Relaxed surfaces of Mg2CoAl8 (P4/mmm)

Miller indices refer to the conventional cell with roughly a = 4.1 Å, c = 10.8 Å. A slab's termination, or an adsorbate's site, needn't be the most stable one. Unless it was free, the lattice is the bulk crystal's, which may come from another functional.

A (001) slab (8 Al, 1 Co and 2 Mg atoms), relaxed in r2SCAN with the first 3 atoms held:
11
Lattice="4.0912 0 0 0 4.0912 0 0 0 23.0728" pbc="T T F"
Al 2.046 0 11.268
Al 0 2.046 11.268
Co 0 0 12.566
Al 2.046 0 7.215
Al 0 2.046 7.215
Al 2.046 2.046 9.225
Mg 0 0 9.284
Al 2.046 0 13.865
Al 0 2.046 13.865
Al 2.046 2.046 15.827
Mg 0 0 16.062

A (113) slab (40 Al, 5 Co and 10 Mg atoms), relaxed in r2SCAN:
55
Lattice="5.7858 0 0 2.8929 13.8651 0 0 0 23.9746" pbc="T T F"
Al 1.424 0.013 7.141
Al 4.362 0.014 7.137
Mg 5.786 2.578 7.162
Al 2.893 2.585 7.378
Mg 2.893 7.743 7.454
Al 1.477 5.142 7.591
Al 4.31 5.142 7.591
Al 5.787 7.646 7.595
Al 4.403 10.205 7.742
Al 7.17 10.206 7.743
Co 5.787 12.152 7.702
Mg 2.894 0.715 9.546
Al 4.305 12.149 9.476
Al 7.27 12.15 9.475
Al 5.787 0.826 9.589
Al 1.451 3.298 9.738
Al 4.337 3.298 9.739
Co 2.894 10.198 9.686
Al 2.892 5.857 9.912
Mg 5.786 5.866 9.973
Al 4.366 8.324 9.991
Al 7.206 8.323 9.99
Al 4.32 10.312 11.653
Al 7.252 10.311 11.653
Mg 2.893 12.828 11.838
Al 5.786 12.849 11.849
Al 1.446 1.5 11.987
Al 4.339 1.5 11.987
Co 5.786 8.433 11.987
Mg 2.893 4.037 12.136
Al 5.786 4.016 12.126
Al 1.466 6.554 12.322
Al 4.319 6.554 12.322
Al 4.365 8.542 13.984
Al 7.206 8.542 13.984
Mg 5.786 10.999 14.002
Al 2.894 11.009 14.062
Al 4.334 13.567 14.237
Al 7.235 13.568 14.236
Co 2.892 6.667 14.289
Al 2.892 2.175 14.385
Mg 5.785 2.285 14.429
Al 1.481 4.716 14.498
Al 4.302 4.716 14.5
Al 4.402 6.659 16.232
Al 7.168 6.66 16.232
Co 5.785 4.713 16.273
Al 5.785 9.219 16.38
Al 4.309 11.723 16.384
Al 7.262 11.723 16.384
Mg 2.893 9.122 16.521
Al 5.786 0.416 16.596
Mg 2.893 0.422 16.813
Al 1.469 2.988 16.834
Al 4.317 2.986 16.838

A (102) slab (32 Al, 4 Co and 8 Mg atoms), relaxed in r2SCAN with the first 17 atoms held:
44
Lattice="4.0912 0 0 0 13.5599 0 0 0 26.9464" pbc="T T F"
Al 2.046 1.843 11.27
Co 0 8.622 11.27
Al 2.046 12.525 11.658
Al 0 6.352 12.117
Al 2.046 9.658 12.054
Mg 0 3.522 12.541
Al 0 0.608 12.901
Mg 0 11.254 13.262
Al 2.046 5.118 13.749
Al 0 8.424 13.685
Al 2.046 2.251 14.144
Co 0 6.154 14.532
Al 2.046 12.934 14.532
Al 2.046 10.057 14.92
Al 2.046 7.189 15.316
Al 0 3.884 15.38
Mg 0 1.053 15.803
Al 0 13.315 7.261
Al 2.046 9.986 7.37
Al 2.046 7.151 7.702
Co 0 11.093 8.087
Al 2.046 4.312 8.166
Al 2.046 1.477 8.276
Al 0 8.754 8.753
Al 2.046 12.17 8.751
Mg 0 5.985 9.277
Al 0 3.081 9.588
Mg 0 0.19 10.031
Al 0 10.852 10.402
Al 2.046 7.609 10.468
Al 2.046 4.719 10.91
Al 0 11.722 16.146
Mg 0 8.78 16.472
Al 0 5.955 16.921
Al 2.046 2.625 17.067
Al 2.046 13.351 17.443
Co 0 3.726 17.803
Al 2.046 10.424 17.753
Al 2.046 7.609 18.186
Al 2.046 4.741 18.53
Al 0 1.463 18.593
Mg 0 12.073 19.112
Al 0 9.14 19.292
Mg 0 6.237 19.785

A (101) slab (48 Al, 6 Co and 12 Mg atoms), relaxed in r2SCAN:
66
Lattice="8.1824 0 0 0 11.561 0 0 0 25.7994" pbc="T T F"
Al 2.046 5.114 7.309
Al 4.111 0.522 7.751
Al 8.163 0.522 7.751
Mg 0.039 7.203 7.762
Mg 4.052 7.203 7.762
Al 2.046 2.458 8.241
Al 6.137 2.419 8.291
Al 6.137 8.964 8.632
Al 2.046 8.973 8.743
Al 4.126 4.409 8.992
Al 8.148 4.409 8.992
Co 0.004 10.117 9.084
Co 4.088 10.117 9.084
Al 2.046 11.413 9.495
Al 6.137 11.4 9.519
Al 6.137 6.294 9.674
Al 2.046 6.296 9.814
Mg 0.007 1.756 10.277
Mg 4.084 1.756 10.277
Al 4.114 8.175 10.52
Al 8.16 8.175 10.52
Al 2.046 3.696 10.945
Al 6.137 3.686 10.942
Al 4.094 10.608 11.43
Al 8.18 10.608 11.43
Mg 4.103 5.589 11.706
Mg 8.171 5.589 11.706
Al 2.046 0.973 12.193
Al 6.137 0.973 12.185
Al 2.046 7.465 12.418
Al 6.137 7.468 12.41
Al 0 2.885 12.9
Al 4.091 2.885 12.9
Co 0 8.665 12.9
Co 4.091 8.665 12.9
Al 2.046 9.863 13.389
Al 6.137 9.866 13.381
Al 2.046 4.797 13.614
Al 6.137 4.797 13.607
Mg 0.012 0.181 14.093
Mg 4.08 0.181 14.093
Al 0.003 6.723 14.37
Al 4.089 6.723 14.37
Al 2.046 2.084 14.858
Al 6.137 2.074 14.854
Al 0.023 9.156 15.279
Al 4.069 9.156 15.279
Mg 4.098 4.014 15.522
Mg 8.175 4.014 15.522
Al 6.137 11.035 15.985
Al 2.046 11.037 16.126
Al 2.046 5.931 16.28
Al 6.137 5.918 16.305
Co 4.095 7.214 16.715
Co 8.179 7.214 16.715
Al 0.035 1.361 16.807
Al 4.057 1.361 16.807
Al 6.137 8.358 17.057
Al 2.046 8.367 17.167
Al 2.046 3.351 17.508
Al 6.137 3.312 17.558
Al 0.02 5.248 18.048
Al 4.071 5.248 18.048
Mg 4.13 10.128 18.037
Mg 8.143 10.128 18.037
Al 6.137 0.656 18.49

A (001) slab (32 Al, 4 Co and 8 Mg atoms), relaxed in r2SCAN:
44
Lattice="4.0912 0 0 0 16.3647 0 0 0 25.133" pbc="T T F"
Al 2.046 12.386 7.302
Al 0 14.453 7.313
Al 0 10.432 7.359
Al 2.046 16.315 7.449
Mg 0 8.01 8.809
Mg 0 4.043 9.079
Al 2.046 10.219 9.171
Al 2.046 6.033 9.27
Mg 0 0.052 9.41
Al 2.046 1.99 9.351
Mg 0 12.354 9.375
Al 2.046 14.358 9.359
Al 2.046 8.116 11.117
Al 0 6.077 11.202
Al 0 10.153 11.151
Al 2.046 4.1 11.274
Al 2.046 12.232 11.294
Al 2.046 0.014 11.417
Al 0 2.077 11.359
Al 0 14.35 11.363
Co 0 8.17 12.478
Co 0 12.245 12.477
Co 0 4.063 12.656
Co 0 16.352 12.655
Al 2.046 8.197 13.716
Al 2.046 4.049 13.839
Al 0 6.167 13.769
Al 0 10.259 13.774
Al 2.046 12.283 13.859
Al 0 14.259 13.931
Al 0 1.97 13.982
Al 2.046 16.299 14.016
Mg 0 8.234 15.723
Mg 0 4.172 15.758
Al 2.046 6.176 15.774
Al 2.046 10.173 15.782
Al 2.046 14.216 15.863
Al 2.046 2.037 15.962
Mg 0 12.225 16.054
Mg 0 16.193 16.324
Al 2.046 8.133 17.684
Al 0 2.25 17.774
Al 2.046 4.203 17.831
Al 0 6.27 17.82
